Relaxed structures: I4/mcm Ni2B(110) on Pnma MoO3(100)

2 cells of Ni2B(110) on 2 of MoO3(100), with [1-1-1] along [001]; the film is strained by +3.1% and −4.4% in the plane and +0.8% along its normal. The learned potential PET-MAD placed the film on the substrate, for up to three pairs of terminations. DFT then relaxed up to 6 Å on each side of the interface, with the rest of the substrate held and the rest of the film rigid, and the same atoms of each slab alone.

The interface (16 B, 12 Mo, 32 Ni and 36 O atoms), relaxed in r2SCAN+rVV10:
96
Lattice="0 3.9015 0 -7.3737 0 0 0 0 48" pbc="T T F"
O -6.455 0.112 6.984
O -2.768 0.112 6.984
Mo -6.454 0.282 8.64
Mo -2.768 0.282 8.64
O -6.456 2.015 8.857
O -2.769 2.015 8.857
O -4.612 3.886 9.181
O -0.925 3.886 9.181
O -6.456 0.001 11.018
O -2.769 0.001 11.018
O -4.614 1.88 11.318
O -0.927 1.88 11.318
Mo -4.61 3.609 11.546
Mo -0.923 3.609 11.546
O -4.609 3.767 13.211
O -0.922 3.767 13.211
O -6.452 1.817 13.805
O -2.765 1.817 13.805
Mo -6.452 1.651 15.471
Mo -2.765 1.651 15.471
O -6.452 3.819 15.694
O -2.765 3.819 15.694
O -4.609 1.95 16.002
O -0.922 1.95 16.002
O -6.452 1.951 17.822
O -2.765 1.951 17.822
O -4.609 0.082 18.13
O -0.922 0.082 18.13
Mo -4.609 2.25 18.353
Mo -0.922 2.25 18.353
O -4.609 2.085 20.019
O -0.922 2.085 20.019
O -6.452 0.134 20.613
O -2.765 0.134 20.613
Mo -6.453 0.287 22.276
Mo -2.766 0.29 22.275
O -6.455 2.037 22.488
O -2.765 2.038 22.491
O -4.607 0.031 22.86
O -0.927 0.03 22.872
O -6.447 0.015 24.596
O -2.772 0.017 24.616
O -4.623 1.915 25.038
O -0.909 1.921 25.044
Mo -4.611 3.692 25.097
Mo -0.922 3.706 25.097
O -4.617 3.851 26.881
O -0.924 3.858 26.893
Ni -5.256 0.939 28.384
Ni -0.279 0.934 28.386
Ni -3.947 2.889 28.395
Ni -1.557 2.892 28.398
Ni -2.772 0.956 29.432
Ni -6.436 2.869 29.426
B -4.608 1.911 30.031
B -0.912 3.866 30.048
B -6.427 0.935 30.056
B -2.783 2.89 30.068
Ni -0.916 1.913 30.622
Ni -4.606 3.863 30.658
Ni -5.803 1.923 31.809
Ni -3.408 1.902 31.811
Ni -7.094 3.862 31.796
Ni -2.113 3.865 31.797
Ni -0.918 1.912 32.98
Ni -4.605 3.864 32.988
B -6.447 0.937 33.526
B -2.761 2.888 33.526
B -4.604 1.913 33.575
B -0.917 3.864 33.575
Ni -2.762 0.937 34.129
Ni -6.449 2.888 34.129
Ni -5.254 0.935 35.305
Ni -0.267 0.941 35.304
Ni -3.954 2.891 35.304
Ni -1.567 2.885 35.305
Ni -2.761 0.938 36.479
Ni -6.448 2.889 36.479
B -4.604 1.912 37.025
B -0.917 3.863 37.025
B -6.447 0.938 37.076
B -2.76 2.889 37.076
Ni -0.919 1.913 37.638
Ni -4.606 3.864 37.638
Ni -5.803 1.918 38.787
Ni -3.415 1.905 38.781
Ni -7.102 3.856 38.781
Ni -2.116 3.869 38.787
Ni -0.924 1.915 40.029
Ni -4.611 3.866 40.029
B -6.456 0.935 40.49
B -2.769 2.886 40.49
B -4.596 1.916 40.562
B -0.909 3.867 40.562
Ni -2.762 0.934 41.053
Ni -6.449 2.884 41.053

The strained slab of I4/mcm Ni2B(110) alone (16 B and 32 Ni atoms), relaxed in r2SCAN+rVV10:
48
Lattice="0 3.9015 0 -7.3737 0 0 0 0 25.92" pbc="T T F"
Ni -5.261 0.945 6.642
Ni -0.271 0.93 6.642
Ni -3.957 2.881 6.642
Ni -1.575 2.895 6.642
Ni -2.766 0.937 7.595
Ni -6.453 2.888 7.594
B -4.609 1.913 8.248
B -0.922 3.864 8.248
B -6.453 0.937 8.286
B -2.766 2.888 8.286
Ni -0.922 1.913 8.868
Ni -4.61 3.864 8.868
Ni -5.806 1.92 10.01
Ni -3.413 1.905 10.009
Ni -7.1 3.856 10.009
Ni -2.119 3.871 10.009
Ni -0.923 1.913 11.204
Ni -4.61 3.863 11.204
B -6.452 0.937 11.736
B -2.765 2.887 11.736
B -4.609 1.913 11.786
B -0.922 3.864 11.786
Ni -2.767 0.937 12.339
Ni -6.454 2.888 12.339
Ni -5.259 0.934 13.515
Ni -0.272 0.941 13.514
Ni -3.959 2.891 13.514
Ni -1.572 2.885 13.515
Ni -2.767 0.938 14.689
Ni -6.453 2.889 14.689
B -4.609 1.912 15.235
B -0.922 3.863 15.235
B -6.452 0.938 15.286
B -2.765 2.889 15.286
Ni -0.924 1.913 15.848
Ni -4.611 3.864 15.848
Ni -5.808 1.918 16.997
Ni -3.42 1.905 16.991
Ni -7.107 3.856 16.991
Ni -2.121 3.869 16.997
Ni -0.929 1.915 18.24
Ni -4.616 3.866 18.24
B -6.461 0.935 18.7
B -2.774 2.885 18.7
B -4.601 1.916 18.772
B -0.914 3.866 18.772
Ni -2.767 0.933 19.263
Ni -6.454 2.884 19.263

The interface (16 B, 12 Mo, 32 Ni and 36 O atoms), relaxed in r2SCAN+rVV10:
96
Lattice="0 3.9015 0 -7.3737 0 0 0 0 48" pbc="T T F"
O -6.455 0.112 6.815
O -2.768 0.112 6.815
Mo -6.454 0.282 8.471
Mo -2.768 0.282 8.471
O -6.456 2.015 8.688
O -2.769 2.015 8.688
O -4.612 3.886 9.012
O -0.925 3.886 9.012
O -6.456 0.001 10.849
O -2.769 0.001 10.849
O -4.614 1.88 11.149
O -0.927 1.88 11.149
Mo -4.61 3.609 11.377
Mo -0.923 3.609 11.377
O -4.609 3.767 13.041
O -0.922 3.767 13.041
O -6.452 1.817 13.636
O -2.765 1.817 13.636
Mo -6.452 1.651 15.302
Mo -2.765 1.651 15.302
O -6.452 3.819 15.525
O -2.765 3.819 15.525
O -4.609 1.95 15.833
O -0.922 1.95 15.833
O -6.452 1.951 17.653
O -2.765 1.951 17.653
O -4.609 0.082 17.961
O -0.922 0.082 17.961
Mo -4.609 2.25 18.184
Mo -0.922 2.25 18.184
O -4.609 2.085 19.85
O -0.922 2.085 19.85
O -6.452 0.134 20.445
O -2.765 0.134 20.445
Mo -6.455 0.294 22.106
Mo -2.759 0.293 22.106
O -6.448 2.035 22.322
O -2.765 2.034 22.321
O -4.607 0.033 22.693
O -0.919 0.005 22.651
O -6.468 3.898 24.442
O -2.744 3.895 24.439
O -0.921 1.833 24.783
O -4.608 1.945 24.811
Mo -4.604 3.703 24.934
Mo -0.918 3.575 24.955
O -4.593 0.08 26.639
O -0.917 3.632 26.682
Ni -4.429 0.536 28.421
Ni -1.028 3.145 28.483
B -2.604 0.381 29.133
B -6.735 2.058 29.136
B -5.049 2.601 29.062
B -0.958 1.202 29.196
Ni -3.099 2.284 29.5
Ni -6.5 0.134 29.671
Ni -4.071 0.178 30.822
Ni -1.664 0.161 30.885
Ni -5.392 2.083 30.945
Ni -0.412 2.147 30.92
Ni -2.89 2.118 31.973
Ni -6.579 0.167 32.052
B -2.902 0.166 32.611
B -1.069 1.139 32.605
B -4.69 3.12 32.578
B -6.603 2.118 32.667
Ni -4.72 1.156 33.188
Ni -1.07 3.087 33.2
Ni -7.227 1.138 34.37
Ni -2.24 1.145 34.369
Ni -5.927 3.095 34.369
Ni -3.54 3.089 34.37
Ni -4.734 1.142 35.544
Ni -1.048 3.093 35.544
B -2.89 0.165 36.099
B -1.046 1.142 36.148
B -6.577 2.116 36.099
B -4.733 3.092 36.148
Ni -6.578 0.165 36.702
Ni -2.891 2.116 36.702
Ni -4.087 0.172 37.876
Ni -1.691 0.162 37.877
Ni -5.378 2.113 37.877
Ni -0.4 2.123 37.876
Ni -6.576 0.168 39.011
Ni -2.889 2.118 39.011
B -2.891 0.167 39.636
B -1.047 1.141 39.609
B -6.578 2.118 39.636
B -4.734 3.092 39.609
Ni -4.732 1.14 40.287
Ni -1.045 3.09 40.287
Ni -7.223 1.14 41.235
Ni -2.244 1.142 41.236
Ni -5.931 3.093 41.236
Ni -3.536 3.091 41.235

The strained slab of I4/mcm Ni2B(110) alone (16 B and 32 Ni atoms), relaxed in r2SCAN+rVV10:
48
Lattice="0 3.9015 0 -7.3737 0 0 0 0 25.92" pbc="T T F"
Ni -4.515 0.708 6.657
Ni -1.076 3.042 6.663
B -5.086 2.703 7.012
B -2.596 0.515 7.109
B -6.717 1.993 7.137
B -0.9 1.099 7.176
Ni -3.185 2.442 7.49
Ni -6.55 0.069 7.679
Ni -1.694 0.144 8.9
Ni -5.393 2.06 8.914
Ni -4.084 0.16 8.991
Ni -0.409 2.103 8.957
Ni -2.886 2.097 9.997
Ni -6.578 0.14 10.066
B -1.076 1.111 10.627
B -4.723 3.082 10.626
B -2.883 0.147 10.656
B -6.593 2.094 10.681
Ni -4.74 1.144 11.232
Ni -1.06 3.065 11.236
Ni -7.232 1.12 12.4
Ni -2.244 1.126 12.399
Ni -5.931 3.076 12.399
Ni -3.545 3.07 12.4
Ni -4.739 1.123 13.574
Ni -1.052 3.074 13.574
B -2.895 0.146 14.129
B -6.582 2.097 14.129
B -1.051 1.123 14.178
B -4.738 3.073 14.178
Ni -6.583 0.146 14.732
Ni -2.896 2.097 14.732
Ni -1.696 0.143 15.907
Ni -4.091 0.153 15.906
Ni -5.383 2.094 15.907
Ni -0.404 2.104 15.906
Ni -6.581 0.149 17.041
Ni -2.894 2.099 17.041
B -1.052 1.122 17.639
B -4.739 3.073 17.639
B -2.896 0.148 17.666
B -6.583 2.099 17.666
Ni -4.737 1.121 18.317
Ni -1.05 3.071 18.317
Ni -7.228 1.121 19.265
Ni -2.248 1.123 19.265
Ni -5.935 3.074 19.265
Ni -3.541 3.072 19.265
